Computed properties of Y2PICl2 (Pmmm)

Y2PICl2 was derived from Y2PCl3 (P4/mmm; itself a randomly generated crystal) by replacing 33.3% of the Cl by Br in an ordered pattern, then replacing Br by I.

Structure relaxed by PBEsol in the program VASP. Relaxed separately: the machine-learned potential PET-MAD-S 1.6.

Computing times, on virtual CPUs of a shared server
Method | k-points | One run
PBEsol (VASP) | 7×7×7 | not given
rSCAN (Quantum ESPRESSO) | 7×7×7 | 5.9 min on 4 CPUs
PET-MAD-S 1.6 | n/a | under 1 s on 1 CPU
One run is the wall time to compute the 6-atom cell from scratch, at fixed geometry with those k-points, plus any analysis of its bands, orbitals and charges, which differs between methods.

A machine-learned potential finds that this structure, once disturbed, distorts and gains at least 105 meV per atom. The density of states is a broadened average over interpolated bands, and can be 20% or more from the value at the Fermi level itself. The formation energy's elemental references include the I2 molecule and orthorhombic P.

The crystal is orthorhombic (Pmmm). Its primitive cell in JSON:
{"lattice_angstrom": [[3.8724, 0.0, 3.8724], [3.8733, 0.0, -3.8733], [0.0, 5.6527, 0.0]], "species": ["P", "I", "Cl", "Cl", "Y", "Y"], "fractional": [[0.5, 0.5, 0.0], [0.0, 0.5, 0.5], [0.0, 0.0, 0.0], [0.5, 0.0, 0.5], [0.5, 0.0, 0.0], [0.0, 0.5, 0.0]]}

At 0 K, PET-MAD-S 1.6 finds it unstable, with imaginary vibration at the zone centre (down to 89i cm⁻¹).

Formation energy (eV/atom): PBEsol gives −1.577, PET-MAD-S 1.6 gives −1.847
Volume per atom (Å³): PBEsol gives 28.26, PET-MAD-S 1.6 gives 29.35
Bulk modulus (GPa): PET-MAD-S 1.6 gives 53
Density of states at E_F (states/eV per atom): PBEsol gives 0.23

It has no band gap in PBEsol, and the states at the Fermi level are mainly Y d and P p.